Relaxed structures from a DFT study of the reaction MoO2Cl* → MoO2* + Cl* (further dissociation; following MoO2Cl2 → MoO2Cl* + Cl*; the grafted Mo is bonded to three Pt of the surface) on bare Pt(111)

They can include metastable forms and reference structures, such as a clean host or a free molecule. Learned potentials proposed many of the starting structures, and made any amorphous part.

A slab (Cl2MoO2Pt64), relaxed in r2SCAN+rVV10 with the first 32 atoms held:
69
Lattice="11.1024 0 0 -5.5512 9.615 0 0 0 22.5" pbc="T T F"
Pt 0 1.603 6
Pt 2.776 1.603 6
Pt 5.551 1.603 6
Pt 8.327 1.603 6
Pt -1.388 4.006 6
Pt 1.388 4.006 6
Pt 4.163 4.006 6
Pt 6.939 4.006 6
Pt -2.776 6.41 6
Pt 0 6.41 6
Pt 2.776 6.41 6
Pt 5.551 6.41 6
Pt -4.163 8.814 6
Pt -1.388 8.814 6
Pt 1.388 8.814 6
Pt 4.163 8.814 6
Pt 1.388 0.801 8.266
Pt 4.163 0.801 8.266
Pt 6.939 0.801 8.266
Pt 9.715 0.801 8.266
Pt 0 3.205 8.266
Pt 2.776 3.205 8.266
Pt 5.551 3.205 8.266
Pt 8.327 3.205 8.266
Pt -1.388 5.609 8.266
Pt 1.388 5.609 8.266
Pt 4.163 5.609 8.266
Pt 6.939 5.609 8.266
Pt -2.776 8.012 8.266
Pt 0 8.012 8.266
Pt 2.776 8.012 8.266
Pt 5.551 8.012 8.266
Pt 0.019 0 10.508
Pt 5.569 0.009 10.504
Pt -1.386 2.41 10.537
Pt 1.415 2.411 10.5
Pt 4.189 2.401 10.502
Pt 6.945 2.398 10.52
Pt -2.764 4.79 10.542
Pt -0.011 4.793 10.542
Pt 2.796 4.81 10.491
Pt 5.58 4.834 10.534
Pt -4.145 7.214 10.508
Pt -1.363 7.216 10.501
Pt 1.404 7.223 10.493
Pt 4.181 7.221 10.508
Pt -2.78 9.603 10.543
Pt 8.371 0.013 10.56
Pt 0.062 1.631 12.746
Pt 2.84 1.635 12.808
Pt 5.556 1.583 12.84
Pt 6.941 3.949 12.844
Pt 1.481 4.018 12.803
Pt 4.184 3.972 12.799
Pt 5.595 6.293 12.779
Pt -2.708 6.41 12.753
Pt 0.067 6.447 12.803
Pt 2.794 6.404 12.76
Pt -1.312 8.821 12.81
Pt 1.378 8.813 12.809
Pt -4.024 8.873 12.795
Pt 4.094 8.884 12.791
Pt 8.31 1.611 12.875
Pt -1.239 4.068 12.879
Cl 5.578 8.021 14.549
Mo 8.272 2.965 15.047
O -1.317 3.85 15.037
Cl 6.65 4.271 15.983
O 8.385 1.621 16.053

A slab (Cl2MoO2Pt64), relaxed in r2SCAN+rVV10 with the first 32 atoms held:
69
Lattice="11.1024 0 0 -5.5512 9.615 0 0 0 22.5" pbc="T T F"
Pt 0 1.603 6
Pt 2.776 1.603 6
Pt 5.551 1.603 6
Pt 8.327 1.603 6
Pt -1.388 4.006 6
Pt 1.388 4.006 6
Pt 4.163 4.006 6
Pt 6.939 4.006 6
Pt -2.776 6.41 6
Pt 0 6.41 6
Pt 2.776 6.41 6
Pt 5.551 6.41 6
Pt -4.163 8.814 6
Pt -1.388 8.814 6
Pt 1.388 8.814 6
Pt 4.163 8.814 6
Pt 1.388 0.801 8.266
Pt 4.163 0.801 8.266
Pt 6.939 0.801 8.266
Pt 9.715 0.801 8.266
Pt 0 3.205 8.266
Pt 2.776 3.205 8.266
Pt 5.551 3.205 8.266
Pt 8.327 3.205 8.266
Pt -1.388 5.609 8.266
Pt 1.388 5.609 8.266
Pt 4.163 5.609 8.266
Pt 6.939 5.609 8.266
Pt -2.776 8.012 8.266
Pt 0 8.012 8.266
Pt 2.776 8.012 8.266
Pt 5.551 8.012 8.266
Pt 2.765 0.011 10.504
Pt 5.552 0.01 10.537
Pt 8.309 0.001 10.521
Pt 11.079 0.005 10.502
Pt 1.371 2.417 10.494
Pt 4.175 2.383 10.543
Pt 9.686 2.4 10.495
Pt -0.01 4.827 10.496
Pt 2.75 4.823 10.492
Pt 5.531 4.806 10.516
Pt 8.308 4.811 10.505
Pt -1.426 7.207 10.534
Pt 4.17 7.202 10.547
Pt 6.923 7.211 10.513
Pt 1.372 7.252 10.52
Pt 6.923 2.421 10.577
Pt -0.031 1.619 12.796
Pt 2.664 1.628 12.807
Pt 8.355 1.56 12.841
Pt 6.917 3.907 12.777
Pt -1.391 3.996 12.753
Pt 1.328 4.02 12.805
Pt 4.048 4.036 12.769
Pt 0.01 6.432 12.797
Pt 2.697 6.413 12.808
Pt -2.705 6.474 12.787
Pt 5.418 6.471 12.797
Pt 4.139 8.841 12.826
Pt -4.203 8.854 12.768
Pt -1.425 8.852 12.786
Pt 5.375 1.647 12.894
Pt 1.377 8.803 12.884
Cl 6.907 5.592 14.559
Mo 6.976 0.51 15.048
O 5.485 1.436 15.044
Cl 8.646 1.81 15.91
O 1.296 8.823 16.103

A slab (Cl2MoO2Pt64), relaxed in r2SCAN+rVV10 with the first 32 atoms held:
69
Lattice="11.1024 0 0 -5.5512 9.615 0 0 0 22.5" pbc="T T F"
Pt 0 1.602 6
Pt 2.776 1.602 6
Pt 5.551 1.602 6
Pt 8.327 1.602 6
Pt -1.388 4.006 6
Pt 1.388 4.006 6
Pt 4.163 4.006 6
Pt 6.939 4.006 6
Pt -2.776 6.41 6
Pt 0 6.41 6
Pt 2.776 6.41 6
Pt 5.551 6.41 6
Pt -4.163 8.814 6
Pt -1.388 8.814 6
Pt 1.388 8.814 6
Pt 4.163 8.814 6
Pt 1.388 0.801 8.266
Pt 4.163 0.801 8.266
Pt 6.939 0.801 8.266
Pt 9.715 0.801 8.266
Pt 0 3.205 8.266
Pt 2.776 3.205 8.266
Pt 5.551 3.205 8.266
Pt 8.327 3.205 8.266
Pt -1.388 5.609 8.266
Pt 1.388 5.609 8.266
Pt 4.163 5.609 8.266
Pt 6.939 5.609 8.266
Pt -2.776 8.012 8.266
Pt 0 8.012 8.266
Pt 2.776 8.012 8.266
Pt 5.551 8.012 8.266
Pt -1.387 2.411 10.501
Pt 1.383 2.411 10.494
Pt 4.167 2.405 10.51
Pt 6.941 2.404 10.512
Pt 0.001 4.82 10.499
Pt 2.799 4.804 10.538
Pt 5.548 4.806 10.508
Pt 8.303 4.796 10.544
Pt -4.155 7.212 10.497
Pt -1.38 7.213 10.501
Pt 1.378 7.218 10.518
Pt 4.153 7.227 10.531
Pt -2.769 9.614 10.493
Pt 5.535 9.609 10.518
Pt 5.567 0.026 10.553
Pt 2.783 9.598 10.551
Pt 5.533 1.499 12.785
Pt 0.005 1.619 12.785
Pt 2.733 1.592 12.759
Pt 8.357 1.614 12.775
Pt -1.349 4.015 12.806
Pt 1.342 4.019 12.8
Pt 4.055 4.075 12.793
Pt 7.04 4.073 12.793
Pt -2.75 6.449 12.804
Pt -0.02 6.4 12.819
Pt 2.73 6.431 12.816
Pt 5.562 6.437 12.751
Pt -4.151 8.82 12.779
Pt -1.42 8.784 12.807
Pt 1.342 8.783 12.876
Pt 4.18 8.825 12.919
Cl 5.544 3.216 14.544
Mo 2.293 8.794 15.173
Cl 4.61 8.765 15.474
O 7.261 0.582 15.909
O 1.655 7.455 15.972

A slab (Cl2MoO2Pt64), relaxed in r2SCAN+rVV10 with the first 32 atoms held:
69
Lattice="11.1024 0 0 -5.5512 9.615 0 0 0 22.5" pbc="T T F"
Pt 0 1.603 6
Pt 2.776 1.603 6
Pt 5.551 1.603 6
Pt 8.327 1.603 6
Pt -1.388 4.006 6
Pt 1.388 4.006 6
Pt 4.163 4.006 6
Pt 6.939 4.006 6
Pt -2.776 6.41 6
Pt 0 6.41 6
Pt 2.776 6.41 6
Pt 5.551 6.41 6
Pt -4.163 8.814 6
Pt -1.388 8.814 6
Pt 1.388 8.814 6
Pt 4.163 8.814 6
Pt 1.388 0.801 8.266
Pt 4.163 0.801 8.266
Pt 6.939 0.801 8.266
Pt 9.715 0.801 8.266
Pt 0 3.205 8.266
Pt 2.776 3.205 8.266
Pt 5.551 3.205 8.266
Pt 8.327 3.205 8.266
Pt -1.388 5.609 8.266
Pt 1.388 5.609 8.266
Pt 4.163 5.609 8.266
Pt 6.939 5.609 8.266
Pt -2.776 8.012 8.266
Pt 0 8.012 8.266
Pt 2.776 8.012 8.266
Pt 5.551 8.012 8.266
Pt -0.005 0.031 10.522
Pt 2.773 0.002 10.502
Pt 5.55 0.036 10.545
Pt 8.323 0.002 10.495
Pt -1.379 2.428 10.542
Pt 1.375 2.419 10.522
Pt 4.16 2.415 10.512
Pt 6.938 2.413 10.511
Pt -0.018 4.822 10.532
Pt 2.785 4.8 10.535
Pt 5.547 4.822 10.503
Pt -4.165 7.226 10.494
Pt -1.388 7.221 10.502
Pt 1.379 7.214 10.493
Pt 4.153 7.227 10.498
Pt 8.32 4.798 10.575
Pt 5.549 1.5 12.795
Pt 2.762 1.599 12.764
Pt 8.34 1.59 12.757
Pt 1.35 4.044 12.819
Pt 4.051 4.085 12.79
Pt 6.987 4.094 12.777
Pt -2.787 6.507 12.804
Pt 0.003 6.478 12.805
Pt 2.743 6.461 12.8
Pt 5.532 6.47 12.768
Pt -4.172 8.818 12.812
Pt -1.415 8.807 12.81
Pt 1.41 8.798 12.803
Pt 4.161 8.818 12.8
Pt 0.032 1.544 12.863
Pt -1.405 4.111 12.895
Cl 5.546 3.213 14.563
O -1.352 4.088 15.006
Mo -0.366 2.619 15.058
O 1.098 2.961 15.806
Cl 9.625 1.044 16.233

A slab (Cl2MoO2Pt64), relaxed in r2SCAN+rVV10 with the first 32 atoms held:
69
Lattice="11.1024 0 0 -5.5512 9.615 0 0 0 22.5" pbc="T T F"
Pt 0 1.603 6
Pt 2.776 1.603 6
Pt 5.551 1.603 6
Pt 8.327 1.603 6
Pt -1.388 4.006 6
Pt 1.388 4.006 6
Pt 4.163 4.006 6
Pt 6.939 4.006 6
Pt -2.776 6.41 6
Pt 0 6.41 6
Pt 2.776 6.41 6
Pt 5.551 6.41 6
Pt -4.163 8.814 6
Pt -1.388 8.814 6
Pt 1.388 8.814 6
Pt 4.163 8.814 6
Pt 1.388 0.801 8.266
Pt 4.163 0.801 8.266
Pt 6.939 0.801 8.266
Pt 9.715 0.801 8.266
Pt 0 3.205 8.266
Pt 2.776 3.205 8.266
Pt 5.551 3.205 8.266
Pt 8.327 3.205 8.266
Pt -1.388 5.609 8.266
Pt 1.388 5.609 8.266
Pt 4.163 5.609 8.266
Pt 6.939 5.609 8.266
Pt -2.776 8.012 8.266
Pt 0 8.012 8.266
Pt 2.776 8.012 8.266
Pt 5.551 8.012 8.266
Pt -0.009 0.045 10.508
Pt 2.754 0.035 10.501
Pt 5.535 0.016 10.489
Pt 8.312 0.026 10.498
Pt 1.355 2.444 10.543
Pt 4.152 2.414 10.534
Pt 6.926 2.433 10.519
Pt -0.003 4.817 10.539
Pt 5.534 4.832 10.493
Pt -4.165 7.242 10.488
Pt -1.399 7.216 10.498
Pt 1.377 7.248 10.533
Pt 4.144 7.232 10.484
Pt 9.695 2.421 10.58
Pt 2.78 4.796 10.557
Pt 8.321 4.804 10.605
Pt 5.411 1.648 12.729
Pt 2.687 1.66 12.818
Pt 8.375 1.7 12.768
Pt 4.103 4.135 12.849
Pt 6.922 4.169 12.817
Pt -0.061 6.48 12.8
Pt 2.773 6.489 12.812
Pt 5.534 6.544 12.758
Pt -2.809 6.562 12.83
Pt 1.356 8.766 12.778
Pt 4.157 8.843 12.765
Pt -4.182 8.863 12.817
Pt -1.454 8.872 12.77
Pt -0.025 1.539 12.901
Pt -1.478 4.17 12.91
Pt 1.419 4.164 12.904
Cl 6.948 0.831 14.567
Mo 0.385 3.029 14.806
Cl 5.536 4.076 14.796
O -1.127 3.912 15.044
O 1.234 2.577 16.194

A slab (Cl2MoO2Pt64), relaxed in r2SCAN+rVV10 with the first 32 atoms held:
69
Lattice="11.1024 0 0 -5.5512 9.615 0 0 0 22.5" pbc="T T F"
Pt 0 1.603 6
Pt 2.776 1.603 6
Pt 5.551 1.603 6
Pt 8.327 1.603 6
Pt -1.388 4.006 6
Pt 1.388 4.006 6
Pt 4.163 4.006 6
Pt 6.939 4.006 6
Pt -2.776 6.41 6
Pt 0 6.41 6
Pt 2.776 6.41 6
Pt 5.551 6.41 6
Pt -4.163 8.814 6
Pt -1.388 8.814 6
Pt 1.388 8.814 6
Pt 4.163 8.814 6
Pt 1.388 0.801 8.266
Pt 4.163 0.801 8.266
Pt 6.939 0.801 8.266
Pt 9.715 0.801 8.266
Pt 0 3.205 8.266
Pt 2.776 3.205 8.266
Pt 5.551 3.205 8.266
Pt 8.327 3.205 8.266
Pt -1.388 5.609 8.266
Pt 1.388 5.609 8.266
Pt 4.163 5.609 8.266
Pt 6.939 5.609 8.266
Pt -2.776 8.012 8.266
Pt 0 8.012 8.266
Pt 2.776 8.012 8.266
Pt 5.551 8.012 8.266
Pt 2.762 0.016 10.503
Pt 8.312 0 10.497
Pt 11.073 0.013 10.543
Pt -1.371 2.421 10.535
Pt 1.37 2.421 10.538
Pt 4.137 2.408 10.503
Pt 6.922 2.417 10.499
Pt -0.004 4.809 10.537
Pt 5.537 4.814 10.49
Pt -4.161 7.231 10.488
Pt -1.4 7.225 10.497
Pt 1.369 7.217 10.492
Pt 4.15 7.222 10.491
Pt 5.554 0.023 10.585
Pt 2.771 4.821 10.586
Pt 8.323 4.797 10.569
Pt 8.307 1.63 12.717
Pt 5.564 6.454 12.742
Pt 2.713 1.609 12.798
Pt 5.49 1.55 12.799
Pt 4.094 4.051 12.795
Pt 6.971 4.093 12.78
Pt 2.747 6.392 12.785
Pt -2.803 6.494 12.824
Pt -0.07 6.454 12.771
Pt -4.152 8.82 12.828
Pt -1.476 8.82 12.83
Pt 1.281 8.848 12.799
Pt 4.226 8.857 12.777
Pt -0.029 1.539 12.907
Pt -1.457 4.091 12.877
Pt 1.389 4.086 12.92
Cl 5.536 3.202 14.62
Cl 2.709 8.047 14.633
Mo 0.346 2.993 14.844
O -1.164 3.865 15.076
O 1.196 2.532 16.231

A slab (Cl2MoO2Pt64), relaxed in r2SCAN+rVV10 with the first 32 atoms held:
69
Lattice="11.1024 0 0 -5.5512 9.615 0 0 0 22.5" pbc="T T F"
Pt 0 1.602 6
Pt 2.776 1.602 6
Pt 5.551 1.602 6
Pt 8.327 1.602 6
Pt -1.388 4.006 6
Pt 1.388 4.006 6
Pt 4.163 4.006 6
Pt 6.939 4.006 6
Pt -2.776 6.41 6
Pt 0 6.41 6
Pt 2.776 6.41 6
Pt 5.551 6.41 6
Pt -4.163 8.814 6
Pt -1.388 8.814 6
Pt 1.388 8.814 6
Pt 4.163 8.814 6
Pt 1.388 0.801 8.266
Pt 4.163 0.801 8.266
Pt 6.939 0.801 8.266
Pt 9.715 0.801 8.266
Pt 0 3.205 8.266
Pt 2.776 3.205 8.266
Pt 5.551 3.205 8.266
Pt 8.327 3.205 8.266
Pt -1.388 5.609 8.266
Pt 1.388 5.609 8.266
Pt 4.163 5.609 8.266
Pt 6.939 5.609 8.266
Pt -2.776 8.012 8.266
Pt 0 8.012 8.266
Pt 2.776 8.012 8.266
Pt 5.551 8.012 8.266
Pt 8.33 -0.001 10.507
Pt -1.363 2.417 10.532
Pt 1.377 2.396 10.523
Pt 4.151 2.398 10.496
Pt 6.94 2.406 10.507
Pt -0.012 4.801 10.523
Pt 5.552 4.799 10.499
Pt -4.151 7.218 10.495
Pt -1.389 7.212 10.5
Pt 1.377 7.204 10.496
Pt 4.157 7.215 10.5
Pt -2.775 9.612 10.5
Pt 5.571 0.012 10.583
Pt 2.782 4.811 10.574
Pt 8.317 4.791 10.552
Pt 5.532 9.613 10.553
Pt 8.373 1.628 12.736
Pt 5.581 6.426 12.734
Pt 5.53 1.532 12.794
Pt 2.77 1.577 12.79
Pt 1.331 3.972 12.831
Pt 4.084 4.015 12.79
Pt 7.028 4.08 12.784
Pt 2.744 6.334 12.791
Pt -0.024 6.416 12.79
Pt -2.764 6.46 12.832
Pt -4.113 8.797 12.833
Pt -1.436 8.785 12.825
Pt 1.317 8.829 12.792
Pt 4.273 8.853 12.785
Pt 0.083 1.547 12.925
Pt -1.393 4.104 12.925
Cl 5.561 3.193 14.589
Cl 2.775 8.024 14.588
Mo -0.737 2.779 14.928
O 9.074 2.032 15.739
O 0.388 3.427 16.011
